Relaxed structures: P63/mmc BN(0001) on P63/mmc MoTe2(0001)

13 cells of BN(0001) on 7 of MoTe2(0001), with [25-70] along [5-4-10]; the film is strained by +4.0% and +4.0% in the plane and +0.4% along its normal. The learned potential PET-MAD placed the film on the substrate, for up to three pairs of terminations. DFT then relaxed up to 6 Å on each side of the interface, with the rest of the substrate held and the rest of the film rigid, and the same atoms of each slab alone.

The interface (78 B, 28 Mo, 78 N and 56 Te atoms), relaxed in r2SCAN+rVV10:
240
Lattice="-1.7729 9.2123 0 -7.0916 -6.1415 0 0 0 60.48" pbc="T T F"
Te -7.097 -2.047 7.609
Te -3.551 -2.047 7.609
Te -5.324 1.024 7.609
Te -1.778 1.024 7.609
Te -7.097 4.094 7.609
Te -3.551 4.094 7.609
Te -1.778 7.165 7.609
Mo -7.099 -4.094 9.398
Mo -5.326 -1.023 9.398
Mo -1.78 -1.023 9.398
Mo -7.099 2.048 9.398
Mo -3.553 2.048 9.398
Mo -5.326 5.119 9.398
Mo -1.78 5.119 9.398
Te -7.098 -2.047 11.192
Te -3.552 -2.047 11.192
Te -5.325 1.023 11.192
Te -1.779 1.023 11.192
Te -7.098 4.094 11.192
Te -3.552 4.094 11.192
Te -1.779 7.165 11.192
Te -7.092 -4.094 14.67
Te -5.319 -1.024 14.67
Te -1.773 -1.024 14.67
Te -7.092 2.047 14.67
Te -3.546 2.047 14.67
Te -5.319 5.118 14.67
Te -1.773 5.118 14.67
Mo -7.092 -2.047 16.465
Mo -3.546 -2.047 16.465
Mo -5.319 1.024 16.465
Mo -1.773 1.024 16.465
Mo -7.092 4.094 16.465
Mo -3.546 4.094 16.465
Mo -1.773 7.165 16.465
Te -7.092 -4.094 18.261
Te -5.319 -1.024 18.261
Te -1.773 -1.024 18.261
Te -7.092 2.047 18.261
Te -3.546 2.047 18.261
Te -5.319 5.118 18.261
Te -1.773 5.118 18.261
Te -7.092 -2.047 21.79
Te -3.546 -2.047 21.79
Te -5.319 1.024 21.79
Te -1.773 1.024 21.79
Te -7.092 4.094 21.79
Te -3.546 4.094 21.79
Te -1.773 7.165 21.79
Mo -7.092 -4.094 23.585
Mo -5.319 -1.024 23.585
Mo -1.773 -1.024 23.585
Mo -7.092 2.047 23.585
Mo -3.546 2.047 23.585
Mo -5.319 5.118 23.585
Mo -1.773 5.118 23.585
Te -7.092 -2.047 25.38
Te -3.546 -2.047 25.38
Te -5.319 1.024 25.38
Te -1.773 1.024 25.38
Te -7.092 4.094 25.38
Te -3.546 4.094 25.38
Te -1.773 7.165 25.38
Te -7.065 -4.114 28.845
Te -5.291 -1.04 28.848
Te -5.291 5.101 28.85
Te -1.749 5.101 28.848
Te -1.746 -1.042 28.85
Te -7.065 2.029 28.851
Te -3.52 2.029 28.851
Mo -7.067 -2.067 30.636
Mo -3.52 -2.065 30.643
Mo -5.294 1.004 30.644
Mo -1.745 1.004 30.641
Mo -7.066 4.077 30.64
Mo -3.52 4.075 30.643
Mo -1.747 7.146 30.644
Te -7.064 -4.108 32.429
Te -5.298 -1.045 32.431
Te -1.747 -1.041 32.435
Te -7.066 2.033 32.433
Te -3.516 2.027 32.432
Te -5.293 5.101 32.433
Te -1.743 5.096 32.432
B -5.695 -4.451 36.061
N -7.195 -4.372 36.07
N -4.877 -3.19 36.053
N -2.559 -2.007 36.062
B -5.558 -1.85 36.061
N -7.059 -1.771 36.055
B -3.24 -0.668 36.064
N -4.739 -0.591 36.073
B -7.742 -0.432 36.065
B -0.923 0.512 36.066
N -2.422 0.591 36.061
B -5.422 0.747 36.069
N -6.923 0.825 36.065
B -3.102 1.929 36.061
N -4.603 2.008 36.065
B -7.604 2.165 36.06
B -0.785 3.109 36.061
N -2.285 3.188 36.055
B -5.284 3.347 36.058
N -6.784 3.425 36.054
B -2.966 4.528 36.064
N -4.465 4.606 36.058
N -2.149 5.789 36.07
B -5.149 5.945 36.058
B -2.831 7.126 36.066
N -2.012 8.387 36.062
B -7.201 -4.357 39.34
N -5.701 -4.436 39.341
B -4.884 -3.176 39.344
B -2.566 -1.995 39.343
B -7.066 -1.759 39.345
N -5.566 -1.838 39.344
N -3.248 -0.657 39.342
B -4.748 -0.578 39.345
N -7.747 -0.42 39.345
N -0.928 0.525 39.34
B -2.429 0.603 39.343
B -6.929 0.839 39.347
N -5.43 0.76 39.348
N -3.112 1.941 39.34
B -4.611 2.02 39.345
N -7.612 2.177 39.344
N -0.792 3.122 39.342
B -2.292 3.201 39.341
B -6.793 3.438 39.344
N -5.293 3.359 39.343
N -2.975 4.54 39.339
B -4.475 4.618 39.34
B -2.156 5.801 39.341
N -5.157 5.956 39.34
N -2.839 7.139 39.341
B -2.02 8.397 39.344
N -7.208 -4.356 42.592
B -5.708 -4.435 42.592
N -4.889 -3.175 42.592
N -2.571 -1.994 42.592
N -7.071 -1.758 42.592
B -5.571 -1.836 42.592
B -3.253 -0.655 42.592
N -4.753 -0.576 42.592
B -7.753 -0.419 42.592
B -0.934 0.526 42.592
N -2.435 0.605 42.592
N -6.935 0.841 42.592
B -5.435 0.762 42.592
B -3.116 1.943 42.592
N -4.617 2.022 42.592
B -7.617 2.179 42.592
B -0.798 3.124 42.592
N -2.298 3.203 42.592
N -6.799 3.439 42.592
B -5.299 3.36 42.592
B -2.98 4.542 42.592
N -4.48 4.62 42.592
N -2.162 5.801 42.592
B -5.162 5.959 42.592
B -2.844 7.14 42.592
N -2.026 8.4 42.592
B -7.208 -4.356 45.841
N -5.708 -4.435 45.841
B -4.889 -3.175 45.841
B -2.571 -1.994 45.841
B -7.071 -1.758 45.841
N -5.571 -1.836 45.841
N -3.253 -0.655 45.841
B -4.753 -0.576 45.841
N -7.753 -0.419 45.841
N -0.934 0.526 45.841
B -2.435 0.605 45.841
B -6.935 0.841 45.841
N -5.435 0.762 45.841
N -3.116 1.943 45.841
B -4.617 2.022 45.841
N -7.617 2.179 45.841
N -0.798 3.124 45.841
B -2.298 3.203 45.841
B -6.799 3.439 45.841
N -5.299 3.36 45.841
N -2.98 4.542 45.841
B -4.48 4.62 45.841
B -2.162 5.801 45.841
N -5.162 5.959 45.841
N -2.844 7.14 45.841
B -2.026 8.4 45.841
N -7.208 -4.364 49.265
B -5.707 -4.444 49.266
N -4.889 -3.183 49.265
N -2.571 -2.002 49.265
N -7.071 -1.766 49.265
B -5.57 -1.846 49.266
B -3.252 -0.665 49.266
N -4.753 -0.585 49.265
B -7.752 -0.429 49.266
B -0.933 0.516 49.266
N -2.435 0.596 49.265
N -6.935 0.832 49.265
B -5.434 0.753 49.266
B -3.116 1.934 49.266
N -4.617 2.013 49.265
B -7.616 2.17 49.266
B -0.797 3.115 49.266
N -2.298 3.194 49.265
N -6.799 3.431 49.265
B -5.298 3.351 49.266
B -2.979 4.532 49.266
N -4.48 4.612 49.265
N -2.162 5.793 49.265
B -5.161 5.949 49.266
B -2.843 7.13 49.266
N -2.026 8.391 49.265
B -7.195 -4.356 52.663
N -5.695 -4.435 52.663
B -4.876 -3.175 52.663
B -2.558 -1.994 52.663
B -7.058 -1.758 52.663
N -5.558 -1.837 52.663
N -3.24 -0.656 52.663
B -4.74 -0.577 52.663
N -7.74 -0.42 52.663
N -0.922 0.525 52.663
B -2.421 0.604 52.663
B -6.922 0.84 52.663
N -5.422 0.761 52.663
N -3.104 1.943 52.663
B -4.604 2.021 52.663
N -7.604 2.179 52.663
N -0.785 3.124 52.663
B -2.285 3.202 52.663
B -6.785 3.439 52.663
N -5.286 3.36 52.663
N -2.967 4.541 52.663
B -4.467 4.62 52.663
B -2.149 5.801 52.663
N -5.149 5.958 52.663
N -2.831 7.139 52.663
B -2.012 8.399 52.663

The strained slab of P63/mmc BN(0001) alone (78 B and 78 N atoms), relaxed in r2SCAN+rVV10:
156
Lattice="-1.7729 9.2123 0 -7.0916 -6.1415 0 0 0 30.24" pbc="T T F"
N -7.2 -4.36 6.67
B -5.699 -4.439 6.672
N -4.881 -3.18 6.67
N -2.563 -1.998 6.671
N -7.063 -1.762 6.67
B -5.562 -1.841 6.672
B -3.244 -0.659 6.672
N -4.745 -0.581 6.67
B -7.744 -0.424 6.672
B -0.926 0.522 6.672
N -2.427 0.601 6.67
N -6.927 0.836 6.67
B -5.426 0.758 6.672
B -3.108 1.939 6.672
N -4.609 2.018 6.67
B -7.609 2.174 6.672
B -0.789 3.12 6.672
N -2.29 3.199 6.67
N -6.791 3.434 6.67
B -5.29 3.356 6.672
B -2.971 4.537 6.672
N -4.472 4.616 6.671
N -2.154 5.797 6.67
B -5.153 5.954 6.672
B -2.835 7.135 6.672
N -2.018 8.396 6.67
B -7.207 -4.352 10.073
N -5.707 -4.432 10.073
B -4.889 -3.172 10.073
B -2.571 -1.991 10.073
B -7.071 -1.754 10.073
N -5.571 -1.834 10.073
N -3.252 -0.652 10.073
B -4.752 -0.573 10.073
N -7.753 -0.416 10.073
N -0.934 0.529 10.073
B -2.434 0.608 10.073
B -6.935 0.844 10.073
N -5.435 0.765 10.073
N -3.116 1.946 10.073
B -4.616 2.025 10.073
N -7.617 2.182 10.073
N -0.798 3.127 10.073
B -2.298 3.206 10.073
B -6.798 3.442 10.073
N -5.298 3.363 10.073
N -2.98 4.544 10.073
B -4.48 4.623 10.073
B -2.161 5.804 10.073
N -5.162 5.961 10.073
N -2.843 7.143 10.073
B -2.025 8.403 10.073
N -7.213 -4.354 13.499
B -5.713 -4.432 13.499
N -4.894 -3.173 13.499
N -2.576 -1.992 13.499
N -7.076 -1.755 13.499
B -5.576 -1.834 13.499
B -3.258 -0.653 13.499
N -4.758 -0.574 13.499
B -7.758 -0.417 13.499
B -0.939 0.528 13.499
N -2.439 0.607 13.499
N -6.94 0.843 13.499
B -5.44 0.764 13.499
B -3.121 1.945 13.499
N -4.621 2.024 13.499
B -7.622 2.182 13.499
B -0.803 3.126 13.499
N -2.303 3.205 13.499
N -6.803 3.441 13.499
B -5.303 3.363 13.499
B -2.985 4.544 13.499
N -4.485 4.622 13.499
N -2.167 5.804 13.499
B -5.167 5.961 13.499
B -2.849 7.142 13.499
N -2.03 8.402 13.499
B -7.213 -4.354 16.748
N -5.713 -4.432 16.748
B -4.894 -3.173 16.748
B -2.576 -1.992 16.748
B -7.076 -1.755 16.748
N -5.576 -1.834 16.748
N -3.258 -0.653 16.748
B -4.758 -0.574 16.748
N -7.758 -0.417 16.748
N -0.939 0.528 16.748
B -2.439 0.607 16.748
B -6.94 0.843 16.748
N -5.44 0.764 16.748
N -3.121 1.945 16.748
B -4.621 2.024 16.748
N -7.622 2.182 16.748
N -0.803 3.126 16.748
B -2.303 3.205 16.748
B -6.803 3.441 16.748
N -5.303 3.363 16.748
N -2.985 4.544 16.748
B -4.485 4.622 16.748
B -2.167 5.804 16.748
N -5.167 5.961 16.748
N -2.849 7.142 16.748
B -2.03 8.402 16.748
N -7.213 -4.362 20.172
B -5.711 -4.442 20.172
N -4.894 -3.181 20.172
N -2.576 -2 20.172
N -7.076 -1.764 20.172
B -5.575 -1.844 20.172
B -3.257 -0.663 20.172
N -4.758 -0.583 20.172
B -7.757 -0.426 20.172
B -0.938 0.519 20.172
N -2.439 0.598 20.172
N -6.94 0.834 20.172
B -5.439 0.755 20.172
B -3.12 1.936 20.172
N -4.621 2.015 20.172
B -7.621 2.172 20.172
B -0.802 3.117 20.172
N -2.303 3.197 20.172
N -6.803 3.433 20.172
B -5.302 3.353 20.172
B -2.984 4.534 20.172
N -4.485 4.614 20.172
N -2.167 5.795 20.172
B -5.166 5.951 20.172
B -2.848 7.132 20.172
N -2.03 8.393 20.172
B -7.199 -4.354 23.569
N -5.7 -4.433 23.57
B -4.881 -3.173 23.569
B -2.563 -1.992 23.569
B -7.063 -1.756 23.569
N -5.563 -1.835 23.57
N -3.245 -0.654 23.57
B -4.745 -0.575 23.569
N -7.745 -0.417 23.57
N -0.926 0.527 23.57
B -2.426 0.606 23.569
B -6.927 0.843 23.569
N -5.427 0.764 23.57
N -3.108 1.945 23.57
B -4.608 2.024 23.569
N -7.609 2.181 23.57
N -0.79 3.126 23.57
B -2.29 3.205 23.569
B -6.79 3.441 23.569
N -5.29 3.362 23.57
N -2.972 4.543 23.57
B -4.472 4.622 23.569
B -2.154 5.803 23.569
N -5.154 5.96 23.57
N -2.836 7.141 23.57
B -2.017 8.401 23.569
